Relaxed structures: amorphous La0.5Si0.5O1.27N0.32 on GaN

The learned potential PET-MAD made the insulator by melting and quenching. DFT then relaxed each cell, the stacks only partly.

A periodic stack with two interfaces, and hydrogen caps where the channel is cut (Ga120H18La21N135O60Si21), relaxed in r2SCAN:
375
Lattice="9.5674 5.5237 0 -9.5674 5.5237 0 0 0 47.2341" pbc="T T T"
Ga 1.603 2.769 0.042
Ga 0.042 0.047 0.074
Ga 0.065 5.486 0.054
Ga 3.205 5.543 0.151
Ga -1.535 8.288 0.407
N -3.163 1.837 0.592
N -0.002 1.87 0.649
N -4.714 4.648 0.553
N 7.987 4.633 0.611
N -6.377 7.281 0.572
N -3.19 7.392 0.583
N 3.183 7.439 0.593
N -7.963 4.601 0.68
N -1.552 4.603 0.701
N 4.823 4.639 0.681
N 0.023 7.32 0.732
N 1.639 4.585 0.76
Ga -3.181 1.844 2.543
Ga -4.777 4.613 2.538
Ga -0.006 1.86 2.585
Ga -7.963 4.607 2.6
Ga -1.59 4.595 2.596
Ga 1.597 4.596 2.646
Ga 4.796 4.611 2.6
Ga 7.968 4.639 2.615
Ga -6.385 7.343 2.55
Ga -3.214 7.35 2.601
Ga 3.192 7.384 2.572
Ga 0.026 7.344 2.667
N 0 0 3.237
N -4.784 2.762 3.237
N -1.595 2.762 3.237
N 1.595 2.762 3.237
N 4.784 2.762 3.237
N -6.378 5.524 3.237
N -3.189 5.524 3.237
N 0 5.524 3.237
N 3.189 5.524 3.237
N 6.378 5.524 3.237
N -1.595 8.286 3.237
N 1.595 8.286 3.237
Ga 0 0 5.194
Ga -4.784 2.762 5.194
Ga -1.595 2.762 5.194
Ga 1.595 2.762 5.194
Ga 4.784 2.762 5.194
Ga -6.378 5.524 5.194
Ga -3.189 5.524 5.194
Ga 0 5.524 5.194
Ga 3.189 5.524 5.194
Ga 6.378 5.524 5.194
Ga -1.595 8.286 5.194
Ga 1.595 8.286 5.194
N -3.189 1.841 5.835
N 0 1.841 5.835
N 3.189 1.841 5.835
N -7.973 4.603 5.835
N -4.784 4.603 5.835
N -1.595 4.603 5.835
N 1.595 4.603 5.835
N 4.784 4.603 5.835
N 7.973 4.603 5.835
N -3.189 7.365 5.835
N 0 7.365 5.835
N 3.189 7.365 5.835
Ga -3.189 1.841 7.792
Ga 0 1.841 7.792
Ga 3.189 1.841 7.792
Ga -7.973 4.603 7.792
Ga -4.784 4.603 7.792
Ga -1.595 4.603 7.792
Ga 1.595 4.603 7.792
Ga 4.784 4.603 7.792
Ga 7.973 4.603 7.792
Ga -3.189 7.365 7.792
Ga 0 7.365 7.792
Ga 3.189 7.365 7.792
N 0 0 8.432
N -4.784 2.762 8.432
N -1.595 2.762 8.432
N 1.595 2.762 8.432
N 4.784 2.762 8.432
N -6.378 5.524 8.432
N -3.189 5.524 8.432
N 0 5.524 8.432
N 3.189 5.524 8.432
N 6.378 5.524 8.432
N -1.595 8.286 8.432
N 1.595 8.286 8.432
Ga 0 0 10.389
Ga -4.784 2.762 10.389
Ga -1.595 2.762 10.389
Ga 1.595 2.762 10.389
Ga 4.784 2.762 10.389
Ga -6.378 5.524 10.389
Ga -3.189 5.524 10.389
Ga 0 5.524 10.389
Ga 3.189 5.524 10.389
Ga 6.378 5.524 10.389
Ga -1.595 8.286 10.389
Ga 1.595 8.286 10.389
N -3.189 1.841 11.029
N 0 1.841 11.029
N 3.189 1.841 11.029
N -7.973 4.603 11.029
N -4.784 4.603 11.029
N -1.595 4.603 11.029
N 1.595 4.603 11.029
N 4.784 4.603 11.029
N 7.973 4.603 11.029
N -3.189 7.365 11.029
N 0 7.365 11.029
N 3.189 7.365 11.029
H -3.189 1.841 12.049
H 0 1.841 12.049
H 3.189 1.841 12.049
H -7.973 4.603 12.049
H -1.595 4.603 12.049
H 4.784 4.603 12.049
H -3.189 7.365 12.049
H 0 7.365 12.049
H 3.189 7.365 12.049
H -3.189 1.841 16.009
H 0 1.841 16.009
H 3.189 1.841 16.009
H -7.973 4.603 16.009
H -1.595 4.603 16.009
H 4.784 4.603 16.009
H -3.189 7.365 16.009
H 0 7.365 16.009
H 3.189 7.365 16.009
N -3.189 1.841 17.029
N 0 1.841 17.029
N 3.189 1.841 17.029
N -7.973 4.603 17.029
N -4.784 4.603 17.029
N -1.595 4.603 17.029
N 1.595 4.603 17.029
N 4.784 4.603 17.029
N 7.973 4.603 17.029
N -3.189 7.365 17.029
N 0 7.365 17.029
N 3.189 7.365 17.029
Ga 0 0 17.669
Ga -4.784 2.762 17.669
Ga -1.595 2.762 17.669
Ga 1.595 2.762 17.669
Ga 4.784 2.762 17.669
Ga -6.378 5.524 17.669
Ga -3.189 5.524 17.669
Ga 0 5.524 17.669
Ga 3.189 5.524 17.669
Ga 6.378 5.524 17.669
Ga -1.595 8.286 17.669
Ga 1.595 8.286 17.669
N 0 0 19.626
N -4.784 2.762 19.626
N -1.595 2.762 19.626
N 1.595 2.762 19.626
N 4.784 2.762 19.626
N -6.378 5.524 19.626
N -3.189 5.524 19.626
N 0 5.524 19.626
N 3.189 5.524 19.626
N 6.378 5.524 19.626
N -1.595 8.286 19.626
N 1.595 8.286 19.626
Ga -3.189 1.841 20.266
Ga 0 1.841 20.266
Ga 3.189 1.841 20.266
Ga -7.973 4.603 20.266
Ga -4.784 4.603 20.266
Ga -1.595 4.603 20.266
Ga 1.595 4.603 20.266
Ga 4.784 4.603 20.266
Ga 7.973 4.603 20.266
Ga -3.189 7.365 20.266
Ga 0 7.365 20.266
Ga 3.189 7.365 20.266
N -3.189 1.841 22.223
N 0 1.841 22.223
N 3.189 1.841 22.223
N -7.973 4.603 22.223
N -4.784 4.603 22.223
N -1.595 4.603 22.223
N 1.595 4.603 22.223
N 4.784 4.603 22.223
N 7.973 4.603 22.223
N -3.189 7.365 22.223
N 0 7.365 22.223
N 3.189 7.365 22.223
Ga 0 0 22.863
Ga -4.784 2.762 22.863
Ga -1.595 2.762 22.863
Ga 1.595 2.762 22.863
Ga 4.784 2.762 22.863
Ga -6.378 5.524 22.863
Ga -3.189 5.524 22.863
Ga 0 5.524 22.863
Ga 3.189 5.524 22.863
Ga 6.378 5.524 22.863
Ga -1.595 8.286 22.863
Ga 1.595 8.286 22.863
N 0 0 24.82
N -4.784 2.762 24.82
N -1.595 2.762 24.82
N 1.595 2.762 24.82
N 4.784 2.762 24.82
N -6.378 5.524 24.82
N -3.189 5.524 24.82
N 0 5.524 24.82
N 3.189 5.524 24.82
N 6.378 5.524 24.82
N -1.595 8.286 24.82
N 1.595 8.286 24.82
Ga -3.192 1.846 25.433
Ga -0.009 1.845 25.435
Ga 1.593 4.604 25.442
Ga -7.968 4.613 25.458
Ga -4.779 4.608 25.465
Ga -1.607 4.604 25.462
Ga 4.78 4.594 25.51
Ga 7.967 4.606 25.479
Ga 3.196 7.349 25.457
Ga -6.383 7.355 25.479
Ga -3.185 7.358 25.49
Ga -0.005 7.372 25.468
N -3.209 1.855 27.347
N -0.04 1.85 27.36
N -7.987 4.616 27.4
N -4.787 4.605 27.367
N -1.613 4.604 27.397
N 1.56 4.586 27.371
N 7.94 4.633 27.443
N 3.195 7.282 27.396
N -3.183 7.358 27.429
N -0.004 7.39 27.442
N 3.135 1.815 27.46
N 4.77 4.554 27.542
Ga -0.011 0.023 28.004
Ga -1.635 2.776 28.029
Ga 1.531 2.752 27.972
Ga -0.037 5.531 27.979
Ga 6.353 5.594 28.043
Ga 1.642 8.279 27.952
Ga 4.774 8.289 28.003
Ga -6.378 5.476 28.127
Ga 3.132 5.461 28.129
Ga -4.808 8.18 28.091
Ga -1.614 8.299 28.113
Ga -3.183 5.492 28.154
O 2.043 8.498 29.747
O 0.096 0.335 29.849
O 0.063 5.409 29.831
N -1.721 2.555 29.931
O 1.004 2.909 29.895
O 2.745 4.968 29.915
O 6.189 5.959 29.931
O -4.842 7.738 29.946
N 4.813 8.244 29.895
O -1.54 8.565 29.931
N -6.063 5.253 29.998
N -3.186 5.552 30.024
Si -0.245 1.809 30.52
Si -3.324 2.02 30.514
Si -6.126 3.576 30.487
Si 1.296 4.532 30.478
Si -4.688 6.156 30.496
La 6.173 3.909 31.113
La 0.299 9.071 31.311
La -1.731 4.733 31.677
O 0.911 4.566 32.027
O 3.003 8.981 32.03
O -3.279 2.319 32.107
N -0.198 1.773 32.171
O -4.673 6.165 32.186
N 7.915 4.692 32.378
Si -0.559 0.341 33.006
O -2.214 6.706 33.12
O 0.783 10.418 33.172
O -4.053 8.571 33.278
Si -3.81 6.966 33.36
O 2.56 1.651 33.944
La -6.522 4.936 33.88
La 0.858 3.143 33.968
O -1.581 4.025 34.128
La -3.017 2.288 34.402
O -1.153 0.783 34.47
La -2.368 9.636 34.671
O -4.239 6.355 34.8
O 2.883 4.457 35.008
O -5.076 3.233 35.268
La -1.742 5.917 35.671
O 6.006 5.652 35.923
La 3.424 2.201 35.971
O -7.189 5.376 36.202
O -1.542 8.21 36.163
O 0.739 5.168 36.334
Si 2.479 5.377 36.261
O 0.891 2.533 36.439
N 2.896 6.911 36.652
Si 4.048 8.107 36.681
Si 0.95 3.819 37.361
Si 5.955 6.073 37.476
O 5.48 7.657 37.463
N 2.587 4.267 37.702
Si -7.398 4.743 37.662
N -2.491 5.09 37.699
O -6.069 3.694 37.791
N -4.59 8.104 37.853
O 0.876 9.401 38.136
O 7.333 5.941 38.309
O 4.843 5.336 38.41
La -1.541 8.932 38.352
Si 4.104 3.864 38.492
O -0.048 3.996 38.631
La -4.558 5.77 38.736
O -0.576 6.712 38.749
Si -1.261 5.216 38.834
O -7.039 5.832 38.823
La 1.832 7.162 39.102
La -2.683 2.263 40.03
O 3.804 3.685 40.116
O -1.72 4.72 40.32
O -4.404 3.944 40.511
O -3.085 9.032 40.533
O -0.598 9.474 40.648
O -4.564 6.9 40.848
La -8.165 5.199 40.926
O 1.124 5.973 40.873
Si 4.975 2.984 41.021
N 2.538 8.553 41.005
La 0.647 3.793 41.523
Si 4.134 8.614 41.503
O -1.246 2.047 41.645
Si -1.829 9.142 41.632
O 5.006 7.222 41.73
O 1.699 1.663 42.088
La -3.117 5.406 42.212
O -1.636 7.698 42.386
O 4.781 3.481 42.546
La 0.98 7.22 42.739
O 7.337 4.672 42.783
O -5.179 4.04 42.924
O -1.041 4.795 43.199
O 0.851 9.889 43.238
N 2.126 4.668 43.265
La 4.408 5.665 43.586
O -4.172 6.672 43.687
La -1.341 1.153 43.827
La 3.237 1.908 43.783
O 2.951 7.736 43.919
Si -5.772 3.517 44.391
La -2.873 8.294 44.449
Si -1.164 4.661 44.829
Si 1.184 9.991 44.805
Si 1.75 4.623 44.891
N -6.699 4.797 45.178
N -1.481 3.05 45.264
O 6.451 5.461 45.25
O 0.265 0.158 45.447
O -4.605 2.958 45.354
O 4.696 3.031 45.434
N 0.3 5.363 45.424
O -2.322 5.746 45.434
O 1.769 3.038 45.454
O 3.029 5.427 45.588
O 0.714 8.605 45.559
Ga -1.579 2.801 47.106
Ga -6.377 5.403 47.086
Ga 6.362 5.547 47.082
Ga -4.723 2.784 47.179
Ga 4.717 2.822 47.227
Ga -3.058 5.524 47.154
Ga 1.523 8.296 47.228
